Relaxed surfaces of BaSm2Mo4O16 (C2/c)

Miller indices refer to the conventional cell with roughly a = 5.4 Å, b = 12.9 Å, c = 19.7 Å, beta = 91.3°. A slab's termination, or an adsorbate's site, needn't be the most stable one. Unless it was free, the lattice is the bulk crystal's, which may come from another functional.

A (001) slab (4 Ba, 16 Mo, 64 O and 8 Sm atoms), relaxed in r2SCAN with the first 54 atoms held:
92
Lattice="6.8893 0 0 2.7628 9.833 0 0 0 35.5878" pbc="T T F"
O 6.082 1.339 12.129
O 4.018 6.255 12.129
Sm 1.649 0.937 12.21
Sm 6.475 5.853 12.21
Sm 2.982 4.444 13.484
Sm 7.808 9.36 13.484
O 5.439 4.041 13.565
O 3.376 8.958 13.565
O 1.157 2.782 13.748
O 5.983 7.698 13.748
O 3.056 0.644 14.192
O 7.882 5.56 14.192
Mo 6.453 2.974 14.612
Mo 4.39 7.891 14.612
O 5.709 1.403 14.827
O 3.645 6.32 14.827
O 3.43 3.271 15.473
O 8.256 8.188 15.473
Mo 2.937 1.58 15.769
Mo 7.763 6.497 15.769
O 6.492 3.72 16.132
O 4.428 8.636 16.132
O 1.307 1.564 16.312
O 6.133 6.481 16.312
O 3.939 0.858 16.954
O 1.876 5.774 16.954
Ba 6.409 0.207 17.794
Ba 4.345 5.124 17.794
O 3.08 2.906 18.634
O 7.906 7.822 18.634
O 1.74 0.532 19.276
O 6.566 5.449 19.276
O 6.91 2.723 19.456
O 4.847 7.639 19.456
Mo 2.893 1.684 19.819
Mo 7.719 6.601 19.819
O 4.446 0.852 20.115
O 2.382 5.768 20.115
O 4.709 3.786 20.76
O 2.646 8.703 20.76
Mo 6.351 3.217 20.976
Mo 4.288 8.133 20.976
O 2.309 2.426 21.396
O 7.135 7.342 21.396
O 7.33 4.489 21.839
O 5.267 9.405 21.839
O 6.402 1.746 22.023
O 4.339 6.662 22.023
Sm 2.905 4.628 22.103
Sm 7.731 9.544 22.103
Sm 1.532 1.216 23.378
Sm 6.358 6.133 23.378
O 4.924 4.098 23.459
O 2.861 9.014 23.459
Ba 0.307 0.413 8.479
O 7.953 4.293 8.553
O 5.499 9.347 8.587
O 8.128 8.648 9.265
O 5.075 1.558 9.553
O 3.576 3.707 9.587
O 2.82 6.503 9.596
Mo 1.886 3.776 9.946
Mo 6.494 8.716 9.874
O 1.346 2.037 10.205
O 6.001 7.068 10.264
O 3.703 8.92 10.782
O 5.962 3.902 10.897
Mo 5.053 2.422 11.059
Mo 2.977 7.301 11.079
O 6.393 9.683 11.439
O 1.6 4.774 11.499
O 3.49 2.589 12.021
O 8.277 7.541 11.954
O 4.003 1.37 23.588
O 1.94 6.23 23.644
O 2.166 3.396 24.147
O 6.998 8.301 24.083
Mo 4.959 2.621 24.538
Mo 2.887 7.539 24.508
O 6.648 2.194 24.695
O 4.551 6.921 24.797
O 2.107 0.04 25.277
O 6.874 5.079 25.403
Mo 1.537 4.168 25.706
Mo 6.436 9.126 25.657
O 9.106 7.977 25.998
O 4.756 0.558 26.086
O 4.388 3.236 26.052
O 2.651 5.364 26.327
O 1.254 3.101 26.99
O 6.211 7.997 26.981
Ba 5.035 5.67 27.122

A (001) slab (4 Ba, 16 Mo, 64 O and 8 Sm atoms), relaxed in r2SCAN:
92
Lattice="5.3319 0 0 0 12.7051 0 0 0 35.5878" pbc="T T F"
Ba 5.139 0.519 8.614
O 1.655 2.36 8.667
O 4.336 8.919 8.663
O 3.13 4.602 9.545
O 0.629 11.023 9.535
O 3.151 11.734 9.575
O 0.441 4.931 9.733
Mo 2.475 3.116 10.027
Mo 5.242 9.448 9.986
O 3.916 2.033 10.329
O 1.233 8.315 10.325
O 1.208 0.583 10.928
O 4.09 6.931 10.925
Mo 2.365 11.946 11.109
Mo 5.126 5.536 11.185
O 4.201 9.7 11.51
O 1.572 3.239 11.639
O 1.618 10.567 12.03
O 4.272 4.212 12.145
O 1.219 6.072 12.205
Sm 2.506 8.176 12.224
O 3.721 12.503 12.17
Sm 5.078 1.914 12.388
Sm 5.033 10.8 13.524
O 1.005 0.225 13.638
Sm 2.385 4.479 13.609
O 3.738 6.566 13.656
O 0.55 8.495 13.767
O 3.185 2.14 13.874
O 3.252 9.399 14.214
O 0.581 3.044 14.327
Mo 2.384 0.723 14.719
Mo 5.108 7.12 14.71
O 3.566 12.128 14.897
O 0.908 5.779 14.967
O 0.974 10.785 15.497
O 3.636 4.451 15.611
Mo 2.324 9.631 15.79
Mo 4.989 3.297 15.903
O 4.36 7.476 16.207
O 1.693 1.012 16.255
O 1.651 8.106 16.28
O 4.33 1.771 16.391
O 3.403 10.229 16.998
O 0.761 3.876 17.098
Ba 2.317 5.946 17.771
Ba 4.927 12.298 17.817
O 1.151 10.228 18.49
O 3.841 3.877 18.59
O 2.914 8.124 19.197
O 0.261 1.754 19.308
O 0.218 7.364 19.333
O 2.884 1.124 19.38
Mo 2.255 9.65 19.685
Mo 4.92 3.279 19.798
O 3.607 10.803 19.977
O 0.938 4.433 20.091
O 1.004 12.132 20.621
O 3.677 5.775 20.691
Mo 2.136 0.768 20.878
Mo 4.86 7.076 20.869
O 1.331 9.397 21.261
O 3.992 3.046 21.374
O 4.058 8.493 21.713
O 1.362 2.142 21.821
O 3.505 0.214 21.932
O 0.907 6.578 21.95
Sm 4.858 10.832 21.979
Sm 2.211 4.447 22.063
Sm 2.166 8.266 23.2
Sm 4.738 1.824 23.364
O 3.523 6.151 23.418
O 2.971 10.564 23.443
O 0.693 12.425 23.383
O 0.294 4.214 23.558
O 0.34 9.592 23.949
O 3.043 3.347 24.078
Mo 2.118 11.888 24.403
Mo 4.878 5.593 24.479
O 3.154 0.579 24.663
O 0.704 6.936 24.66
O 0.679 1.963 25.263
O 3.328 8.385 25.259
Mo 2.001 3.096 25.601
Mo 4.769 9.469 25.561
O 1.47 11.284 25.855
O 4.093 5.382 26.013
O 4.114 10.955 26.043
O 1.283 4.67 26.052
O 2.908 2.567 26.925
O 0.257 8.713 26.921
Ba 2.105 6.872 26.974

A (11-1) slab (6 Ba, 24 Mo, 96 O and 12 Sm atoms), relaxed in r2SCAN:
138
Lattice="6.8893 0 0 -1.8687 20.2826 0 0 0 32.0208" pbc="T T F"
O 4.64 12.958 7.791
O 2.881 4.383 9.349
O 2.504 13.965 9.325
O -1.128 20.244 9.313
Mo 4.126 13.145 9.383
O -0.139 7.543 9.547
Sm 6.441 1.869 9.729
O 0.435 10.33 9.679
O -0.008 17.609 9.903
O 4.19 2.076 9.979
O 6.232 4.102 10.092
O 3.362 11.616 10.064
O 4.663 15.018 10.236
Ba 2.353 16.586 10.348
O 1.825 19.701 10.402
Sm 1.128 12.346 10.462
O 5.668 12.74 10.465
Mo -0.986 18.913 10.518
Mo 3.052 3.295 10.628
Mo -0.048 8.863 10.608
O 4.294 18.26 10.661
O 1.462 2.376 10.955
O 0.563 14.599 11.139
O 5.199 9.18 11.38
O 1.508 5.188 11.53
O 6.029 0.702 11.609
Mo -0.176 4.768 11.673
Mo -1.101 14.856 11.681
O 1.21 8.543 11.82
Mo 2.489 20.206 11.9
O 3.856 3.999 12.069
O 5.784 6.169 12.054
Sm 4.675 11.256 12.084
O -0.42 19.494 12.143
O 0.199 11.145 12.363
O 2.493 12.821 12.422
O -0.974 16.364 12.488
Ba 3.275 6.976 12.559
O 3.151 15.492 12.661
O 3.404 1.235 12.765
O 6.505 3.384 12.902
O 5.308 13.607 12.917
O 2.49 18.791 12.891
Sm 0.997 1.329 13.109
O 2.882 10.224 13.277
Mo 2.518 14.181 13.599
Mo 1.204 10.503 13.745
Sm 4.498 2.964 14.137
O 0.854 14.541 14.063
O 0.985 5.658 14.209
O 5.875 0.929 14.348
O 5.218 11.107 14.423
O 2.054 3.088 14.561
O 4.502 8.277 14.58
O 0.63 9.113 14.564
Ba 0.44 17.588 14.66
O 4.08 5.194 14.833
O 1.102 11.869 14.956
O 3.504 13.537 14.998
O 4.859 18.531 15.063
O 1.648 0.41 15.21
Sm -0.91 13.303 15.154
O 2.701 16.172 15.235
Mo 1.034 4.375 15.34
Mo 4.63 9.733 15.495
Mo 3.876 19.858 15.584
O 6.326 3.566 15.721
O 2.22 19.343 15.682
O 5.44 15.52 15.79
O 3.043 10.159 16.23
O 4.026 1.83 16.3
O 6.262 6.336 16.339
Mo 4.607 5.822 16.437
Mo 3.853 15.946 16.526
Mo 2.429 1.022 16.681
O 1.814 4.987 16.81
O 5.782 9.508 16.786
Sm 2.504 12.377 16.867
O 3.624 7.149 16.957
O 4.979 12.142 17.023
O 0.492 13.81 17.065
O 6.271 0.203 17.188
Ba 1.154 8.092 17.361
O 3.981 17.402 17.441
O 1.409 2.309 17.46
O 0.963 16.566 17.457
O 3.265 14.573 17.598
O 4.476 4.468 17.672
O 0.609 20.022 17.812
Sm 5.854 2.433 17.884
O 0.74 11.139 17.957
Mo 0.39 15.176 18.276
Mo -0.925 11.499 18.422
O -1.289 15.456 18.744
Sm 2.466 4.068 18.912
O 3.847 2.013 19.119
O 5.993 6.888 19.13
O 3.175 12.073 19.103
O 0.058 4.162 19.256
O 5.332 10.187 19.36
O 2.568 9.315 19.533
Ba -1.681 18.704 19.462
O -0.9 12.858 19.599
O 1.395 14.535 19.657
O 2.013 6.185 19.878
Sm 3.808 14.423 19.937
O 6.495 1.398 19.951
O 2.699 19.511 19.967
Mo 5.994 5.474 20.121
O 0.384 17.137 20.201
Mo 3.638 0.629 20.348
Mo 2.695 10.824 20.34
O 4.323 4.695 20.411
O 1.954 0.209 20.491
O 3.284 16.5 20.641
O 1.03 11.08 20.882
O 2.001 3.02 21.066
Mo 0.41 2.102 21.393
O 4.189 7.419 21.36
Mo 1.641 16.817 21.413
Mo 2.58 6.766 21.503
O -0.232 5.978 21.619
O 2.815 12.939 21.556
Sm 0.466 13.334 21.559
Ba -0.76 9.093 21.673
O 3.819 10.662 21.785
O 4.12 1.295 21.929
O 6.161 3.321 22.042
O 5.121 14.063 21.957
O 1.602 8.071 22.118
Sm 3.91 3.528 22.292
O 1.159 15.35 22.342
O 1.733 18.136 22.473
Mo 4.357 12.535 22.637
O 0.581 1.013 22.672
O 2.721 5.436 22.708
O -0.91 11.714 22.696
O 3.842 12.722 24.23

A (010) slab (4 Ba, 16 Mo, 64 O and 8 Sm atoms), relaxed in r2SCAN:
92
Lattice="5.3319 0 0 0.5028 19.7878 0 0 0 31.2372" pbc="T T F"
O 0.38 3.114 7.791
O 5.203 6.78 7.791
O 4.073 1.269 9.213
O 1.51 8.625 9.213
Mo 5.13 2.752 9.33
Mo 0.453 7.141 9.33
O 4.237 4.115 9.966
O 1.346 5.779 9.966
O 1.226 2.341 10.437
O 4.357 7.553 10.437
O 4.687 11.103 10.473
O 1.399 18.578 10.473
Sm 2.541 0.59 10.653
Sm 3.042 9.304 10.653
O 0.913 13.313 11.416
O 5.173 16.368 11.416
Mo 5.585 11.777 11.834
Mo 0.501 17.905 11.834
Ba 2.792 4.947 11.926
O 4.012 1.945 11.957
O 1.572 7.949 11.957
O 1.688 10.686 12.203
O 4.398 18.996 12.203
O 1.241 0.561 12.731
O 4.343 9.333 12.731
Ba 3.043 14.841 13.015
O 4.344 12.1 13.089
O 1.742 17.582 13.089
Mo 5.254 1.742 13.19
Mo 0.329 8.152 13.19
O 0.7 3.243 13.441
O 4.883 6.651 13.441
O 3.408 3.441 14.208
O 2.175 6.453 14.208
Sm 2.946 10.574 14.332
O 1.633 12.575 14.333
O 4.453 17.106 14.333
Sm 3.14 19.108 14.332
O 4.489 0.906 14.635
O 1.094 8.988 14.635
O 4.545 14.09 14.996
O 1.541 15.592 14.996
O 1.815 1.357 15.482
O 3.769 8.537 15.482
Mo 5.63 12.845 15.526
Mo 0.456 16.837 15.526
Mo 2.713 2.951 15.711
Mo 2.87 6.943 15.711
O 4.732 11.25 15.755
O 1.354 18.431 15.755
O 1.628 4.196 16.241
O 3.955 5.698 16.241
O 2.075 10.8 16.602
O 4.011 18.881 16.602
Sm 0.029 0.68 16.905
O 4.047 2.682 16.905
O 1.536 7.212 16.905
Sm 5.554 9.214 16.905
O 0.994 13.335 17.029
O 5.092 16.347 17.029
O 3.617 13.137 17.796
O 2.469 16.545 17.796
Mo 2.84 11.636 18.047
Mo 3.246 18.046 18.047
O 1.426 2.206 18.148
O 4.157 7.688 18.148
Ba 0.126 4.947 18.222
O 4.158 10.455 18.506
O 1.928 19.227 18.506
O 4.102 0.792 19.034
O 1.481 9.102 19.034
O 1.597 11.839 19.28
Ba 0.377 14.841 19.311
O 4.489 17.843 19.28
Mo 2.668 1.883 19.403
Mo 2.916 8.011 19.403
O 3.328 3.419 19.821
O 2.255 6.474 19.821
Sm 5.458 10.484 20.584
Sm 0.628 19.198 20.584
O 1.77 1.209 20.764
O 3.813 8.685 20.764
O 4.144 12.235 20.8
O 1.942 17.447 20.8
O 1.823 14.009 21.271
O 4.263 15.673 21.271
Mo 2.715 12.646 21.907
Mo 3.371 17.035 21.907
O 1.658 11.163 22.025
O 4.428 18.519 22.025
O 3.297 13.008 23.446
O 2.789 16.674 23.446

A (021) slab (4 Ba, 16 Mo, 64 O and 8 Sm atoms), relaxed in r2SCAN with the first 64 atoms held:
92
Lattice="5.3319 0 0 -2.1632 20.7825 0 0 0 32.6165" pbc="T T F"
O 1.5 5.603 12.159
O 2.251 10.504 12.285
Mo 2.986 17.013 12.255
O 3.717 13.101 12.576
O -0.434 10.558 13.042
O 2.077 15.589 12.977
Mo 2.672 1.974 13.11
O 2 0.428 13.267
O 1.296 3.13 13.288
O 4.036 4.637 13.28
O 3.332 7.339 13.301
Mo 2.66 5.793 13.458
O -1.729 17.991 13.526
O 1.092 12.961 13.591
O 0.685 7.736 13.949
O -0.549 15.449 13.992
Mo 0.182 11.537 14.313
O 0.918 18.046 14.283
O 3.832 2.165 14.409
Sm 2.891 14.063 14.71
O 1.866 5.397 15.049
Mo 0.246 16.697 15.056
Ba 3.043 20.067 15.142
Sm -0.026 3.852 15.272
O 1.236 10.605 15.29
O -1.186 12.158 15.279
Mo 0.069 7.68 15.551
O 4.491 6.102 15.793
O 4.347 9.006 15.803
O 1.228 1.972 15.918
O 1.622 15.86 15.873
O -0.915 17.298 16.222
O 1.418 13.193 16.394
O 1.438 7.737 16.698
O -1.119 14.631 16.743
O 3.651 0.703 16.813
O 3.506 3.607 16.823
Mo 2.597 2.029 17.065
Sm 2.692 5.857 17.345
O 1.689 18.334 17.337
O -0.733 19.886 17.327
Ba 2.792 10.425 17.475
O 0.8 4.312 17.567
Mo 0.257 13.794 17.561
Sm 2.943 16.428 17.906
O 4.166 7.544 18.208
O -0.415 12.446 18.334
Mo 0.321 18.955 18.303
O 1.051 15.043 18.624
O 1.981 1.973 18.668
O -0.589 17.531 19.025
O 2.232 12.5 19.091
Mo 0.006 3.916 19.159
O 4.666 2.37 19.315
O 3.962 5.072 19.336
O 1.37 6.578 19.329
O 0.666 9.281 19.35
Mo -0.006 7.735 19.506
O 3.758 14.903 19.64
O 0.936 19.933 19.574
O 2.117 17.391 20.041
O -1.748 19.987 20.331
Mo 2.848 13.479 20.362
O 1.166 4.106 20.457
O 2.979 6.083 7.989
Mo 2.454 5.952 9.587
O 1.355 4.509 9.691
O 1.705 7.485 10.028
O 3.914 11.34 10.258
O 3.969 5.719 10.626
O 1.507 12.915 10.759
O 1.969 17.903 11.228
Sm -0.091 4.03 11.327
O -1.04 16.218 11.294
Ba -0.232 8.582 11.46
Mo 2.829 11.913 11.464
O 3.569 2.278 11.595
Sm 0.245 14.444 11.943
Sm 0.258 16.048 20.673
O 4.428 7.431 21.022
Ba 2.898 1.127 21.156
Mo 3.005 18.578 21.152
Sm 2.757 5.679 21.289
O 1.543 14.274 21.323
O 3.866 12.588 21.389
O -1.004 17.576 21.857
O 4.029 3.99 21.99
O 1.92 19.152 22.359
O 0.961 2.224 22.589
O 1.311 5.2 22.925
Mo 0.212 3.757 23.03
O -0.313 3.626 24.627

A (001) slab (8 Ba, 32 Mo, 128 O and 16 Sm atoms), relaxed in r2SCAN with the first 98 atoms held:
184
Lattice="6.8893 0 0 2.7628 9.833 0 0 0 55.3756" pbc="T T F"
O 3.939 0.858 16.954
O 1.876 5.774 16.954
Ba 6.409 0.207 17.794
Ba 4.345 5.124 17.794
O 3.08 2.906 18.634
O 7.906 7.822 18.634
O 1.74 0.532 19.276
O 6.566 5.449 19.276
O 6.91 2.723 19.456
O 4.847 7.639 19.456
Mo 2.893 1.684 19.819
Mo 7.719 6.601 19.819
O 4.446 0.852 20.115
O 2.382 5.768 20.115
O 4.709 3.786 20.76
O 2.646 8.703 20.76
Mo 6.351 3.217 20.976
Mo 4.288 8.133 20.976
O 2.309 2.426 21.396
O 7.135 7.342 21.396
O 7.33 4.489 21.839
O 5.267 9.405 21.839
O 6.402 1.746 22.023
O 4.339 6.662 22.023
Sm 2.905 4.628 22.103
Sm 7.731 9.544 22.103
Sm 1.532 1.216 23.378
Sm 6.358 6.133 23.378
O 4.924 4.098 23.459
O 2.861 9.014 23.459
O 3.996 1.355 23.642
O 1.933 6.271 23.642
O 2.128 3.418 24.086
O 6.954 8.335 24.086
Mo 4.975 2.627 24.506
Mo 2.912 7.543 24.506
O 6.617 2.057 24.721
O 4.554 6.974 24.721
O 2.055 0.076 25.367
O 6.881 4.992 25.367
Mo 1.544 4.159 25.663
Mo 6.37 9.076 25.663
O 4.416 3.121 26.026
O 2.353 8.038 26.026
O 4.76 0.395 26.206
O 2.697 5.311 26.206
O 1.357 2.938 26.848
O 6.183 7.854 26.848
Ba 6.981 0.72 27.688
Ba 4.917 5.636 27.688
O 2.561 0.07 28.528
O 7.387 4.986 28.528
O 3.13 4.28 29.17
O 7.956 9.196 29.17
O 4.835 2.124 29.35
O 2.771 7.041 29.35
Mo 1.5 4.264 29.713
Mo 6.326 9.18 29.713
O 1.007 2.572 30.009
O 5.833 7.489 30.009
O 5.618 4.44 30.654
O 3.554 9.357 30.654
Mo 4.873 2.869 30.87
Mo 2.81 7.786 30.87
O 3.444 0.283 31.29
O 8.27 5.2 31.29
O 3.28 3.062 31.733
O 8.106 7.978 31.733
O 5.887 1.802 31.916
O 3.824 6.719 31.916
Sm 1.455 1.4 31.997
Sm 6.281 6.317 31.997
Sm 2.788 4.907 33.272
Sm 7.614 9.824 33.272
O 5.244 4.505 33.353
O 3.181 9.421 33.353
O 0.962 3.245 33.536
O 5.788 8.162 33.536
O 2.862 1.107 33.98
O 7.688 6.024 33.98
Mo 6.259 3.438 34.4
Mo 4.195 8.355 34.4
O 5.514 1.867 34.615
O 3.451 6.784 34.615
O 3.236 3.735 35.26
O 8.062 8.652 35.26
Mo 2.742 2.044 35.556
Mo 7.568 6.96 35.556
O 6.297 4.183 35.92
O 4.234 9.1 35.92
O 1.112 2.028 36.099
O 5.938 6.944 36.099
O 3.745 1.321 36.742
O 8.571 6.238 36.742
Ba 6.214 0.671 37.582
Ba 4.151 5.587 37.582
O 2.885 3.369 38.422
O 7.711 8.286 38.422
Ba 0.32 0.454 8.534
O 7.98 4.309 8.608
O 5.509 9.391 8.618
O 8.132 8.693 9.306
O 5.067 1.598 9.565
O 3.608 3.74 9.644
O 2.855 6.549 9.656
Mo 6.499 8.768 9.912
Mo 1.914 3.796 10.001
O 1.379 2.063 10.268
O 6.007 7.118 10.305
O 3.729 8.964 10.828
O 5.987 3.928 10.93
Mo 5.046 2.464 11.071
Mo 3.017 7.343 11.139
O 1.63 4.804 11.545
O 6.397 9.739 11.477
O 8.307 7.579 11.992
O 6.076 1.368 12.123
O 3.508 2.639 12.077
Sm 6.51 5.874 12.221
O 4.058 6.286 12.191
Sm 1.649 0.975 12.304
Sm 3.007 4.498 13.535
Sm 7.821 9.421 13.499
O 5.459 4.122 13.622
O 3.392 8.974 13.569
O 1.178 2.84 13.801
O 6.02 7.751 13.77
O 3.055 0.675 14.214
O 7.889 5.616 14.208
Mo 6.464 3.04 14.674
Mo 4.424 7.932 14.657
O 5.713 1.452 14.86
O 3.665 6.358 14.902
O 3.466 3.323 15.525
O 8.294 8.258 15.506
Mo 2.928 1.627 15.794
Mo 7.765 6.558 15.788
O 6.485 3.794 16.211
O 4.442 8.733 16.168
O 1.281 1.639 16.338
O 6.112 6.567 16.32
O 1.58 0.923 39.043
O 6.418 5.84 39.055
O 6.784 3.138 39.172
O 4.713 8.04 39.196
Mo 2.725 2.109 39.585
Mo 7.572 7.023 39.584
O 4.312 1.302 39.848
O 2.265 6.21 39.871
O 4.566 4.225 40.514
O 9.368 9.15 40.476
Mo 6.225 3.649 40.707
Mo 4.135 8.589 40.709
O 2.143 2.862 41.168
O 6.983 7.777 41.161
O 2.364 0.03 41.577
O 7.203 4.922 41.608
O 6.271 2.167 41.747
Sm 4.819 0.168 41.848
O 4.176 7.128 41.803
Sm 2.773 5.049 41.874
Sm 1.375 1.668 43.147
Sm 6.196 6.587 43.077
O 2.711 9.475 43.18
O 3.849 1.826 43.329
O 4.749 4.553 43.251
O 8.688 6.679 43.38
O 6.843 8.751 43.814
O 2.02 3.839 43.918
Mo 2.743 7.993 44.231
Mo 4.795 3.063 44.314
O 6.489 2.653 44.438
O 4.405 7.385 44.542
O 1.961 0.482 45.031
O 6.727 5.558 45.127
Mo 6.297 9.573 45.392
Mo 1.375 4.64 45.458
O 8.949 8.434 45.715
O 4.616 1.018 45.801
O 4.24 3.675 45.836
O 2.503 5.823 46.077
O 6.087 8.452 46.723
O 1.058 3.593 46.753
Ba 4.895 6.125 46.856
